Relaxed structures from a DFT study of interstitial N at the coincidence interface of Al3Sc(111) with O-terminated α-quartz SiO2(0001)

They can include metastable forms and reference structures, such as a clean host or a free molecule. Learned potentials proposed many of the starting structures, and made any amorphous part.

A periodic cell (Al60NO48Sc20Si20), relaxed in r2SCAN with the first 24 atoms held:
149
Lattice="8.6688 5.0049 0 -8.6688 5.0049 0 -0.9895 0.6145 26.0755" pbc="T T T"
Si -1.861 3.516 21.544
Si -6.321 6.066 21.567
Si 2.376 6.011 21.687
Si -1.43 8.113 21.749
O 2.099 2.583 21.96
O -2.145 4.993 22.058
O 1.904 7.372 22.425
O -1.345 9.436 22.685
O -1.459 2.54 22.798
O 2.559 5.065 23.048
O -6.461 5.19 22.994
O -0.917 7.055 22.97
Al 2.22 3.282 23.623
Al -2.137 5.674 23.707
Al 2.312 8.431 23.849
Sc 6.624 5.895 24.072
Al -0.446 3.307 24.202
Sc 0.767 5.935 24.161
Al -0.732 8.459 24.285
Al -3.807 3.241 24.42
Al 3.835 5.717 24.376
Sc -4.898 5.806 24.434
Al -7.719 5.936 24.428
Al -3.647 8.241 24.405
Sc -1.096 3.623 0.389
Al 3.302 6.056 0.423
Sc 1.795 8.512 0.444
Al 0.323 1.092 0.505
Al 1.815 3.622 0.502
Al 0.341 6.069 0.496
Al -1.134 8.597 0.475
Al -3.987 3.565 0.634
Al -5.435 6.039 0.581
Al 6.157 6.049 0.575
Al -2.563 6.095 0.625
Sc 4.651 3.53 0.65
Al -1.111 1.928 2.856
Sc 1.774 1.923 2.879
Al -5.469 4.403 2.897
Al -2.552 4.396 2.898
Al 0.315 4.418 2.86
Al 3.192 4.425 2.9
Al 6.102 4.418 2.934
Al -4.009 6.902 2.941
Sc -1.116 6.936 2.878
Al 1.767 6.912 2.869
Sc 4.649 6.895 2.911
Al 0.327 9.434 2.864
Al 0.307 2.772 5.245
Al -6.923 5.275 5.228
Al -1.145 5.265 5.236
Sc 7.534 5.278 5.237
Al 0.307 7.775 5.219
Al -2.577 2.763 5.257
Al 3.193 2.769 5.273
Sc -4.035 5.252 5.269
Sc 1.749 5.273 5.262
Al 4.641 5.257 5.285
Al -2.591 7.766 5.269
Al 3.203 7.755 5.262
Al 0.258 1.095 7.617
Al -4.044 3.591 7.634
Sc -1.154 3.617 7.603
Al 1.713 3.622 7.631
Al -5.492 6.109 7.613
Al -2.647 6.088 7.62
Al 0.272 6.113 7.594
Al 6.065 6.105 7.619
Al -1.177 8.616 7.563
Sc 1.726 8.62 7.555
Sc 4.585 3.625 7.696
Al 3.151 6.099 7.678
Al -5.522 4.35 9.947
Al 6.185 4.454 9.942
Sc -1.181 6.913 9.886
Al 1.606 7.004 9.931
Al 0.243 9.457 9.924
Al -1.163 1.953 9.982
Sc 1.741 1.957 9.951
Al -4.049 6.877 10.021
Sc 4.592 6.895 10.02
Al -2.57 4.369 10.088
Al 0.27 4.461 10.078
Al 3.06 4.535 10.438
N 3.596 5.856 11.836
Al -6.97 5.226 12.078
Al -2.547 7.686 12.141
Al 5.189 5.096 12.38
Al 2.737 7.477 12.371
Al 2.277 2.824 12.539
Sc -4.198 4.859 12.469
Al -0.083 6.678 12.472
Sc -0.731 1.8 12.806
O -8.397 5.095 13.337
O -3.316 6.526 13.35
O 0.714 3.193 13.386
O -4.615 3.059 13.549
O 5.984 6.265 13.607
O 1.214 7.664 13.591
O -0.457 5.497 13.708
O 3.292 3.071 13.962
Si 0.217 4.299 14.485
Si 4.801 6.974 14.511
Si 0.587 8.945 14.455
Si -4.235 7.138 14.551
O 3.772 5.83 15.019
O -0.774 8.431 15.147
O -4.833 5.769 15.21
O -0.856 3.327 15.253
O 1.345 4.816 15.501
O -7.197 4.688 15.588
O -3.314 7.89 15.627
O -3.291 2.716 15.807
Si 2.671 5.447 16.153
Si -5.948 5.422 16.324
Si -1.924 8.336 16.283
Si -1.924 3.245 16.471
O 6.475 4.785 16.936
O 2.284 6.841 16.899
O -2.158 4.72 17.049
O -6.276 6.791 17.141
O 3.233 4.346 17.2
O -5.37 4.319 17.337
O -1.48 7.265 17.405
O -1.422 2.2 17.599
Si 2.837 7.918 17.975
Si 2.81 3.054 18.091
Si 7.045 5.689 18.15
Si -1.65 5.824 18.116
O -0.219 10.027 18.566
O -0.211 5.364 18.667
O 4.15 7.3 18.652
O 1.531 3.434 18.994
O -4.602 7.709 19.052
O 1.687 8.221 19.062
O -2.748 5.887 19.29
O 6.03 5.694 19.422
Si 0.597 9.221 19.704
Si 0.479 4.385 19.758
Si 4.875 6.707 19.956
Si -3.766 6.817 20.129
O -0.636 3.476 20.469
O -0.39 8.249 20.533
O -7.376 5.37 20.578
O -3.161 2.887 20.817
O 1.19 5.372 20.827
O 3.758 5.966 20.864
O -4.817 5.898 20.956
O -2.882 7.761 21.126

A slab (Al60NO48Sc20Si20, net moment 1.6 μB), relaxed in r2SCAN with the first 24 atoms held:
149
Lattice="8.6688 5.0049 0 -8.6688 5.0049 0 0 0 38.53" pbc="T T F"
Si -1.861 3.516 15.063
Si -6.321 6.066 15.087
Si 2.376 6.011 15.206
Si -1.43 8.113 15.268
O 2.099 2.583 15.479
O -2.145 4.993 15.578
O 1.904 7.372 15.944
O 7.324 4.431 16.205
O -1.459 2.54 16.318
O -6.461 5.19 16.513
O -0.917 7.055 16.489
O 2.559 5.065 16.567
Al 2.22 3.282 17.142
Al -2.137 5.674 17.226
Al 2.312 8.431 17.369
Sc 6.624 5.895 17.591
Al -0.446 3.307 17.721
Sc 0.767 5.935 17.681
Al -0.732 8.459 17.805
Al 0.95 0.931 17.948
Al -3.807 3.241 17.94
Al 5.022 3.236 17.925
Al 3.835 5.717 17.895
Sc -4.898 5.806 17.953
O -3.617 6.887 6.501
O 5.619 6.519 6.592
O 0.32 4.587 6.685
O 1.125 9.077 6.745
O 3.018 3.184 7.553
O 6.416 5.557 7.611
O 1.831 8.018 7.74
Si -4.369 7.158 7.884
O 1.75 2.621 8.002
Si 0.682 3.916 8.086
Si 5.183 6.472 8.149
Si 0.672 9.013 8.296
O 3.822 5.802 8.623
O -4.994 5.879 8.665
O -0.74 8.431 8.751
O -0.548 3.217 8.883
O -3.351 7.869 8.944
O 1.308 5.029 9.093
O -3.136 2.674 9.155
O -7.523 5.138 9.35
Si 2.67 5.578 9.72
Si -2.022 8.302 9.712
Si -6.056 5.65 9.839
Si -1.784 3.175 9.89
O 2.307 6.99 10.434
O -2.105 4.62 10.539
O 6.356 4.72 10.456
O 2.457 1.96 10.775
O -5.457 4.482 10.801
O 3.227 4.532 10.847
O -1.65 7.22 10.865
O -1.448 2.136 11.102
Si 2.853 8.084 11.473
Si 6.972 5.642 11.628
Si -1.725 5.784 11.574
Si 2.835 3.217 11.694
O 8.357 4.977 12.121
O 4.175 7.497 12.188
O -0.291 5.449 12.254
O 1.541 3.553 12.599
O 1.723 8.305 12.617
O 4.067 2.842 12.693
O -2.842 5.859 12.759
O 5.951 5.704 12.912
Si 0.579 9.246 13.227
Si 0.431 4.46 13.298
Si 4.847 6.761 13.435
Si -3.779 6.827 13.635
O -0.648 3.489 14
O -7.424 5.407 14.132
O -0.358 8.246 14.097
O 3.714 5.998 14.336
O -3.178 2.854 14.414
O 1.112 5.399 14.446
O -4.817 5.903 14.501
O -2.871 7.712 14.686
Sc -2.07 4.224 19.992
Al 2.33 6.655 20.02
Sc 0.826 9.115 20.044
Al -0.651 1.692 20.104
Al 0.842 4.219 20.103
Al 6.563 4.192 20.08
Al -0.628 6.668 20.104
Al 2.265 1.638 20.178
Al -4.955 4.172 20.239
Al -3.531 6.699 20.225
Al 5.187 6.65 20.173
Sc 3.681 4.13 20.251
Al -2.07 2.509 22.462
Sc 0.818 2.51 22.481
Al 3.71 2.48 22.538
Al -6.421 4.992 22.501
Al -3.508 4.986 22.509
Al -0.638 5.009 22.462
Al 2.235 5.013 22.498
Al 5.154 5.009 22.531
Al 8.044 5.012 22.473
Sc -2.067 7.523 22.497
Al 0.81 7.501 22.471
Sc 3.694 7.483 22.507
Al 0.808 0.844 24.839
Sc 6.594 5.845 24.848
Al -3.516 3.346 24.853
Al -0.637 3.348 24.851
Al 2.247 3.342 24.86
Al 5.16 3.337 24.875
Sc -4.968 5.84 24.875
Sc 0.807 5.848 24.853
Al 3.7 5.844 24.868
Al -2.075 5.856 24.873
Al -0.634 8.346 24.853
Al 2.251 8.342 24.852
Al -0.653 1.67 27.224
Al 2.255 1.68 27.219
Al -4.965 4.187 27.221
Sc -2.084 4.171 27.201
Al 0.786 4.198 27.244
Sc 3.674 4.181 27.206
Al 6.589 4.155 27.23
Al 2.232 6.675 27.234
Al 5.151 6.671 27.228
Sc 0.824 9.189 27.188
Al -3.51 6.694 27.269
Al -0.652 6.686 27.284
Sc 0.804 2.485 29.55
Al 8.076 5.021 29.543
Al 3.673 2.537 29.597
Al -6.437 4.962 29.593
Al -3.457 5.028 29.608
Al 5.047 5.062 29.559
Sc 3.709 7.551 29.554
Al -2.067 2.537 29.653
Al -0.63 5.041 29.698
Al 2.174 5.022 29.684
Al 0.79 7.478 29.665
Sc -2.132 7.636 29.849
Al 2.192 3.287 31.937
Sc 6.587 5.504 31.868
Sc -4.944 5.76 31.858
Al 3.56 5.817 31.891
Al 0.871 0.719 31.978
Al -0.318 8.296 32.03
Al 2.244 8.262 31.976
Al 4.739 3.446 32.069
N -2.116 8.418 32.139

A slab (Al60NO48Sc20Si20, net moment 1.6 μB), relaxed in r2SCAN with the first 24 atoms held:
149
Lattice="8.6688 5.0049 0 -8.6688 5.0049 0 0 0 38.53" pbc="T T F"
Si -1.861 3.516 15.063
Si -6.321 6.066 15.087
Si 2.376 6.011 15.206
Si -1.43 8.113 15.268
O 2.099 2.583 15.479
O -2.145 4.993 15.578
O 1.904 7.372 15.944
O 7.324 4.431 16.205
O -1.459 2.54 16.318
O -6.461 5.19 16.513
O -0.917 7.055 16.489
O 2.559 5.065 16.567
Al 2.22 3.282 17.142
Al -2.137 5.674 17.226
Al 2.312 8.431 17.369
Sc 6.624 5.895 17.591
Al -0.446 3.307 17.721
Sc 0.767 5.935 17.681
Al -0.732 8.459 17.805
Al 0.95 0.931 17.948
Al -3.807 3.241 17.94
Al 5.022 3.236 17.925
Al 3.835 5.717 17.895
Sc -4.898 5.806 17.953
O -3.62 6.888 6.499
O 5.621 6.514 6.593
O 0.322 4.587 6.685
O 1.125 9.079 6.745
O 3.017 3.183 7.555
O 6.415 5.553 7.617
O 1.833 8.02 7.738
Si -4.368 7.158 7.884
O 1.75 2.621 8.004
Si 0.681 3.916 8.086
Si 5.182 6.471 8.149
Si 0.674 9.013 8.296
O 3.819 5.803 8.623
O -4.993 5.879 8.666
O -0.738 8.429 8.751
O -0.549 3.217 8.883
O -3.35 7.869 8.941
O 1.306 5.03 9.094
O -3.137 2.674 9.155
O -7.522 5.138 9.35
Si 2.668 5.579 9.721
Si -2.022 8.302 9.71
Si -6.056 5.65 9.84
Si -1.785 3.175 9.89
O 2.305 6.99 10.436
O -2.106 4.62 10.539
O 6.356 4.72 10.454
O 2.458 1.959 10.776
O -5.456 4.481 10.801
O 3.227 4.532 10.847
O -1.65 7.22 10.864
O -1.449 2.136 11.101
Si 2.853 8.084 11.473
Si 6.972 5.642 11.627
Si -1.725 5.785 11.574
Si 2.835 3.217 11.694
O 8.356 4.977 12.121
O 4.175 7.497 12.188
O -0.291 5.449 12.254
O 1.541 3.553 12.599
O 1.723 8.306 12.618
O 4.067 2.843 12.694
O -2.842 5.86 12.759
O 5.95 5.703 12.911
Si 0.579 9.247 13.227
Si 0.431 4.461 13.298
Si 4.847 6.761 13.435
Si -3.779 6.827 13.635
O -0.648 3.489 14
O -7.425 5.407 14.133
O -0.359 8.246 14.097
O 3.714 5.997 14.336
O -3.177 2.853 14.414
O 1.112 5.4 14.446
O -4.818 5.903 14.5
O -2.872 7.712 14.687
Sc -2.069 4.222 19.994
Al 2.329 6.651 20.023
Sc 0.824 9.11 20.045
Al -0.649 1.692 20.107
Al 0.844 4.212 20.104
Al 6.563 4.191 20.079
Al -0.627 6.663 20.102
Al 2.265 1.635 20.184
Al -4.956 4.169 20.237
Al 5.19 6.649 20.171
Al -3.533 6.697 20.224
Sc 3.682 4.128 20.253
Al -2.067 2.507 22.463
Sc 0.821 2.504 22.497
Al 3.71 2.482 22.544
Al -6.42 4.987 22.503
Al -3.509 4.984 22.499
Al -0.634 5.005 22.462
Al 2.236 5.007 22.506
Al 5.152 5.009 22.532
Al 8.047 5.01 22.475
Sc -2.064 7.526 22.487
Al 0.81 7.498 22.481
Sc 3.692 7.478 22.504
Al -3.527 3.337 24.829
Al -2.075 5.854 24.837
Al 0.819 0.831 24.851
Al -0.621 3.33 24.853
Al 2.247 3.328 24.897
Al 5.153 3.34 24.87
Sc -4.97 5.836 24.875
Sc 0.805 5.828 24.872
Al 3.694 5.825 24.865
Sc 6.602 5.844 24.853
Al -0.625 8.34 24.858
Al 2.251 8.33 24.858
Sc -2.102 4.2 27.134
Al -0.599 1.688 27.226
Al -4.982 4.187 27.208
Al 6.614 4.183 27.235
Al -3.513 6.701 27.219
Al -0.635 6.666 27.239
Al 5.121 6.678 27.164
Sc 0.83 9.155 27.225
Al 2.251 1.684 27.267
Sc 3.708 4.186 27.254
Al 2.239 6.646 27.251
Al 0.789 4.177 27.351
Al -2.096 2.569 29.364
Al -3.506 5.028 29.491
Al 8.077 4.97 29.549
Sc 3.713 7.526 29.526
Al 3.765 2.549 29.608
Sc -2.069 7.502 29.599
Al -6.392 4.947 29.655
Al 5.206 5.088 29.663
Sc 0.82 2.458 29.789
Al 2.252 5.011 29.79
Al 0.787 7.413 29.758
Al -0.722 4.892 29.992
N -0.96 3.15 30.797
Sc -1.685 1.49 31.764
Sc -4.733 5.841 31.86
Al 2.256 8.273 31.931
Al -0.555 8.591 31.924
Al 2.676 3.358 32.018
Al 5.343 3.648 32.032
Al 3.795 5.891 31.952
Al 1.122 0.652 32.194

A slab (Al60NO48Sc20Si20, net moment 1.6 μB), relaxed in r2SCAN with the first 24 atoms held:
149
Lattice="8.6688 5.0049 0 -8.6688 5.0049 0 0 0 38.53" pbc="T T F"
Si -1.861 3.516 15.063
Si -6.321 6.066 15.087
Si 2.376 6.011 15.206
Si -1.43 8.113 15.268
O 2.099 2.583 15.479
O -2.145 4.993 15.578
O 1.904 7.372 15.944
O 7.324 4.431 16.205
O -1.459 2.54 16.318
O -6.461 5.19 16.513
O -0.917 7.055 16.489
O 2.559 5.065 16.567
Al 2.22 3.282 17.142
Al -2.137 5.674 17.226
Al 2.312 8.431 17.369
Sc 6.624 5.895 17.591
Al -0.446 3.307 17.721
Sc 0.767 5.935 17.681
Al -0.732 8.459 17.805
Al 0.95 0.931 17.948
Al -3.807 3.241 17.94
Al 5.022 3.236 17.925
Al 3.835 5.717 17.895
Sc -4.898 5.806 17.953
O -3.615 6.884 6.502
O 5.614 6.522 6.591
O 0.32 4.586 6.686
O 1.131 9.07 6.748
O 3.015 3.178 7.545
O 6.411 5.556 7.607
O 1.832 8.013 7.748
Si -4.369 7.157 7.883
O 1.748 2.618 8.002
Si 0.681 3.914 8.086
Si 5.179 6.472 8.148
Si 0.673 9.01 8.297
O 3.818 5.802 8.623
O -4.993 5.878 8.667
O -0.742 8.432 8.749
O -0.549 3.215 8.884
O -3.355 7.873 8.942
O 1.307 5.027 9.095
O -3.137 2.671 9.157
O -7.523 5.137 9.35
Si 2.668 5.577 9.721
Si -2.024 8.303 9.71
Si -6.056 5.649 9.84
Si -1.784 3.174 9.89
O 2.304 6.988 10.437
O -2.105 4.619 10.539
O 6.355 4.721 10.456
O 2.457 1.958 10.776
O -5.457 4.48 10.8
O 3.228 4.53 10.846
O -1.652 7.219 10.862
O -1.448 2.135 11.103
Si 2.853 8.082 11.474
Si 6.972 5.641 11.629
Si -1.725 5.784 11.573
Si 2.835 3.216 11.694
O 8.357 4.975 12.121
O 4.176 7.496 12.188
O -0.291 5.45 12.253
O 1.541 3.554 12.598
O 1.725 8.306 12.619
O 4.066 2.842 12.694
O -2.842 5.86 12.759
O 5.951 5.702 12.912
Si 0.579 9.246 13.228
Si 0.431 4.461 13.298
Si 4.848 6.76 13.435
Si -3.779 6.827 13.635
O -0.648 3.489 14
O -7.425 5.407 14.133
O -0.358 8.246 14.097
O 3.714 5.997 14.337
O -3.177 2.854 14.414
O 1.112 5.4 14.446
O -4.817 5.903 14.501
O -2.871 7.712 14.686
Sc -2.071 4.223 19.998
Al 2.329 6.654 20.022
Sc 0.824 9.113 20.046
Al -0.651 1.693 20.104
Al 0.842 4.216 20.103
Al 6.561 4.19 20.078
Al -0.629 6.666 20.102
Al 2.264 1.636 20.179
Sc 3.68 4.126 20.25
Al -4.956 4.169 20.239
Al 5.187 6.65 20.173
Al -3.532 6.697 20.224
Al -2.072 2.508 22.466
Sc 0.817 2.508 22.487
Al 3.709 2.48 22.538
Al -6.419 4.99 22.503
Al -3.506 4.982 22.511
Al -0.638 5.006 22.46
Al 2.235 5.01 22.497
Al 5.15 5.006 22.53
Al 8.041 5.01 22.472
Sc -2.067 7.521 22.489
Al 0.81 7.501 22.47
Sc 3.693 7.481 22.509
Al 0.809 0.84 24.842
Sc 6.586 5.838 24.845
Sc 0.808 5.851 24.846
Al -3.519 3.338 24.869
Al -0.639 3.34 24.86
Al 2.245 3.334 24.869
Al 5.154 3.33 24.873
Sc -4.961 5.832 24.872
Al -2.071 5.84 24.872
Al 3.695 5.84 24.871
Al -0.633 8.343 24.854
Al 2.256 8.344 24.858
Al -0.649 1.66 27.192
Al 2.261 1.664 27.209
Al -4.963 4.186 27.235
Al 0.806 4.186 27.2
Sc 3.686 4.165 27.226
Al 6.589 4.172 27.225
Al -3.511 6.666 27.249
Al 2.224 6.679 27.245
Al 5.134 6.667 27.224
Sc 0.811 9.194 27.203
Sc -2.063 4.168 27.256
Al -0.615 6.675 27.259
Al -2.097 2.456 29.548
Sc 0.778 2.475 29.56
Al 3.69 2.516 29.585
Al -6.441 4.963 29.626
Al 5.045 5.009 29.637
Al 8.046 4.982 29.596
Al 2.22 5.102 29.639
Sc -2.125 7.538 29.626
Sc 3.714 7.543 29.581
Al -3.476 5.005 29.676
Al 0.78 7.536 29.66
Al -0.631 5.042 29.882
N 0.861 4.257 30.697
Al 2.127 3.493 31.872
Al 3.637 5.841 31.945
Sc -5.021 5.922 31.914
Sc 6.578 5.851 31.885
Al 2.131 8.291 31.916
Al -0.576 8.425 31.933
Al 0.838 0.682 32.042
Al 4.941 3.469 32.06

A slab (Al60NO48Sc20Si20, net moment 1.6 μB), relaxed in r2SCAN with the first 24 atoms held:
149
Lattice="8.6688 5.0049 0 -8.6688 5.0049 0 0 0 38.53" pbc="T T F"
Si -1.861 3.516 15.063
Si -6.321 6.066 15.087
Si 2.376 6.011 15.206
Si -1.43 8.113 15.268
O 2.099 2.583 15.479
O -2.145 4.993 15.578
O 1.904 7.372 15.944
O 7.324 4.431 16.205
O -1.459 2.54 16.318
O -6.461 5.19 16.513
O -0.917 7.055 16.489
O 2.559 5.065 16.567
Al 2.22 3.282 17.142
Al -2.137 5.674 17.226
Al 2.312 8.431 17.369
Sc 6.624 5.895 17.591
Al -0.446 3.307 17.721
Sc 0.767 5.935 17.681
Al -0.732 8.459 17.805
Al 0.95 0.931 17.948
Al -3.807 3.241 17.94
Al 5.022 3.236 17.925
Al 3.835 5.717 17.895
Sc -4.898 5.806 17.953
O -3.619 6.888 6.5
O 5.617 6.52 6.591
O 0.32 4.587 6.686
O 1.128 9.075 6.746
O 3.018 3.185 7.555
O 6.414 5.557 7.61
O 1.833 8.017 7.742
Si -4.369 7.158 7.884
O 1.75 2.621 8.003
Si 0.681 3.916 8.086
Si 5.181 6.473 8.148
Si 0.674 9.012 8.296
O 3.821 5.802 8.624
O -4.994 5.879 8.665
O -0.739 8.431 8.75
O -0.548 3.216 8.884
O -3.35 7.869 8.943
O 1.307 5.029 9.094
O -3.137 2.674 9.155
O -7.522 5.138 9.35
Si 2.669 5.578 9.721
Si -2.022 8.302 9.711
Si -6.056 5.65 9.839
Si -1.784 3.175 9.89
O 2.306 6.99 10.435
O -2.105 4.62 10.539
O 6.356 4.72 10.456
O 2.458 1.959 10.775
O -5.457 4.481 10.801
O 3.227 4.532 10.847
O -1.649 7.22 10.864
O -1.449 2.136 11.102
Si 2.853 8.084 11.473
Si 6.972 5.642 11.628
Si -1.724 5.785 11.574
Si 2.835 3.217 11.694
O 8.357 4.977 12.121
O 4.175 7.497 12.188
O -0.291 5.449 12.254
O 1.541 3.553 12.599
O 1.723 8.306 12.618
O 4.067 2.842 12.693
O -2.841 5.86 12.759
O 5.951 5.703 12.911
Si 0.579 9.246 13.227
Si 0.431 4.46 13.298
Si 4.847 6.761 13.435
Si -3.778 6.827 13.635
O -0.648 3.489 14
O -7.424 5.407 14.133
O -0.358 8.246 14.097
O 3.714 5.997 14.336
O -3.177 2.854 14.414
O 1.112 5.399 14.446
O -4.817 5.903 14.5
O -2.872 7.712 14.686
Sc -2.07 4.222 19.994
Al 2.33 6.653 20.026
Sc 0.825 9.113 20.044
Al -0.651 1.692 20.106
Al 0.845 4.216 20.103
Al 6.564 4.193 20.08
Al -0.625 6.666 20.102
Al 2.266 1.635 20.18
Al -4.955 4.168 20.239
Al -3.532 6.696 20.222
Al 5.188 6.652 20.175
Sc 3.684 4.127 20.253
Al -2.067 2.506 22.467
Sc 0.825 2.507 22.485
Al 3.713 2.482 22.542
Al -6.42 4.989 22.503
Al -3.507 4.981 22.503
Al -0.63 5.007 22.453
Al 2.245 5.008 22.506
Al 5.156 5.013 22.536
Al 8.046 5.014 22.479
Sc -2.063 7.527 22.481
Al 0.813 7.502 22.473
Sc 3.695 7.481 22.518
Al -0.619 3.337 24.837
Sc 0.82 5.844 24.85
Al -2.067 5.85 24.83
Al -0.628 8.351 24.842
Al 0.811 0.839 24.853
Al -3.531 3.333 24.858
Al 2.257 3.336 24.877
Al 5.149 3.347 24.859
Sc -4.97 5.827 24.872
Al 3.701 5.842 24.896
Sc 6.591 5.855 24.872
Al 2.249 8.334 24.868
Sc -2.045 4.179 27.137
Al -0.641 1.678 27.232
Al -4.977 4.149 27.24
Al 6.584 4.197 27.22
Al -3.504 6.697 27.156
Al -0.618 6.676 27.212
Sc 0.786 9.178 27.215
Al 2.255 1.648 27.252
Al 0.827 4.173 27.252
Sc 3.703 4.152 27.261
Al 2.259 6.667 27.289
Al 5.147 6.691 27.307
Al -3.429 5.044 29.386
Sc -2.111 7.56 29.521
Al 3.705 2.371 29.633
Sc 0.766 2.457 29.61
Al -6.494 4.93 29.62
Al 8.009 5.016 29.625
Al -0.574 5.053 29.569
Al 5.055 4.996 29.676
Al 0.745 7.454 29.705
Al -2.11 2.722 29.754
Al 2.18 4.938 29.79
Sc 3.718 7.521 29.766
N -3.467 3.721 30.774
Sc -4.587 5.143 31.773
Sc 6.523 5.897 31.927
Al -0.662 8.45 31.934
Al 0.921 0.652 32.025
Al 2.462 2.995 31.959
Al 5.119 3.288 32.03
Al 1.979 8.093 32.045
Al 3.58 5.572 32.053

A slab (Al60NO48Sc20Si20, net moment 1.6 μB), relaxed in r2SCAN with the first 24 atoms held:
149
Lattice="8.6688 5.0049 0 -8.6688 5.0049 0 0 0 38.53" pbc="T T F"
Si -1.861 3.516 15.063
Si -6.321 6.066 15.087
Si 2.376 6.011 15.206
Si -1.43 8.113 15.268
O 2.099 2.583 15.479
O -2.145 4.993 15.578
O 1.904 7.372 15.944
O 7.324 4.431 16.205
O -1.459 2.54 16.318
O -6.461 5.19 16.513
O -0.917 7.055 16.489
O 2.559 5.065 16.567
Al 2.22 3.282 17.142
Al -2.137 5.674 17.226
Al 2.312 8.431 17.369
Sc 6.624 5.895 17.591
Al -0.446 3.307 17.721
Sc 0.767 5.935 17.681
Al -0.732 8.459 17.805
Al 0.95 0.931 17.948
Al -3.807 3.241 17.94
Al 5.022 3.236 17.925
Al 3.835 5.717 17.895
Sc -4.898 5.806 17.953
O -3.624 6.89 6.497
O 5.619 6.512 6.594
O 0.322 4.588 6.686
O 1.13 9.076 6.746
O 3.018 3.189 7.56
O 6.413 5.551 7.617
O 1.836 8.018 7.742
Si -4.368 7.159 7.883
O 1.751 2.622 8.004
Si 0.681 3.916 8.087
Si 5.18 6.471 8.15
Si 0.676 9.012 8.296
O 3.818 5.803 8.624
O -4.993 5.88 8.665
O -0.737 8.43 8.75
O -0.55 3.216 8.882
O -3.348 7.868 8.941
O 1.305 5.029 9.095
O -3.138 2.673 9.155
O -7.521 5.139 9.35
Si 2.667 5.578 9.721
Si -2.02 8.301 9.71
Si -6.054 5.65 9.839
Si -1.785 3.175 9.889
O 2.304 6.99 10.437
O -2.106 4.619 10.539
O 6.357 4.719 10.456
O 2.459 1.959 10.776
O -5.455 4.481 10.8
O 3.226 4.533 10.848
O -1.648 7.219 10.863
O -1.449 2.135 11.101
Si 2.853 8.084 11.473
Si 6.971 5.641 11.627
Si -1.724 5.784 11.573
Si 2.835 3.217 11.694
O 8.356 4.977 12.121
O 4.175 7.497 12.188
O -0.291 5.448 12.254
O 1.541 3.552 12.6
O 1.724 8.307 12.618
O 4.068 2.843 12.694
O -2.841 5.86 12.759
O 5.951 5.703 12.911
Si 0.579 9.247 13.227
Si 0.431 4.46 13.298
Si 4.847 6.761 13.435
Si -3.779 6.827 13.635
O -0.648 3.488 14
O -7.425 5.407 14.133
O -0.358 8.246 14.097
O 3.714 5.998 14.336
O -3.177 2.854 14.413
O 1.112 5.399 14.446
O -4.818 5.903 14.499
O -2.872 7.712 14.687
Sc -2.07 4.223 19.998
Al 2.331 6.654 20.021
Sc 0.826 9.111 20.047
Al -0.65 1.692 20.105
Al 0.843 4.215 20.102
Al 6.564 4.191 20.079
Al -0.627 6.665 20.102
Al 2.266 1.637 20.179
Al -4.955 4.17 20.237
Al -3.532 6.697 20.224
Al 5.189 6.65 20.172
Sc 3.682 4.129 20.252
Al -2.066 2.507 22.465
Sc 0.822 2.504 22.486
Al 3.713 2.482 22.538
Al -6.419 4.988 22.502
Al -3.505 4.982 22.504
Al -0.635 5.004 22.463
Al 2.239 5.009 22.501
Al 5.158 5.008 22.528
Al 8.047 5.009 22.475
Sc -2.063 7.522 22.488
Al 0.813 7.497 22.473
Sc 3.695 7.482 22.507
Sc 0.802 5.84 24.85
Sc 6.609 5.838 24.85
Al 0.821 0.834 24.853
Al -3.513 3.335 24.852
Al -0.628 3.338 24.855
Al 2.249 3.34 24.868
Al 5.163 3.335 24.867
Sc -4.964 5.838 24.866
Al -2.075 5.845 24.866
Al 3.703 5.839 24.866
Al -0.625 8.34 24.858
Al 2.251 8.335 24.859
Al -0.616 1.666 27.224
Al 2.285 1.679 27.237
Al -4.966 4.178 27.18
Sc -2.094 4.165 27.224
Al 0.8 4.182 27.249
Sc 3.698 4.187 27.222
Al 6.6 4.164 27.227
Al -3.532 6.684 27.233
Al 2.236 6.656 27.212
Al 5.16 6.656 27.185
Sc 0.832 9.162 27.241
Al -0.64 6.662 27.262
Al -2.017 2.489 29.538
Sc 3.74 7.522 29.507
Sc 0.839 2.471 29.61
Al 3.7 2.59 29.583
Al -6.431 5.017 29.603
Al -3.455 4.987 29.647
Al 5.091 5.023 29.63
Al 8.049 5.007 29.585
Sc -2.114 7.527 29.629
Al -0.617 4.996 29.737
Al 2.194 5.033 29.688
Al 0.785 7.47 29.764
N -4.945 4.314 30.7
Al 2.357 3.473 31.918
Sc -4.945 5.973 31.906
Sc 6.609 5.966 31.876
Al 2.423 8.37 31.916
Al -0.604 8.515 31.893
Al 3.586 5.857 31.969
Al 0.876 0.715 32.056
Al 5.078 3.57 32.053
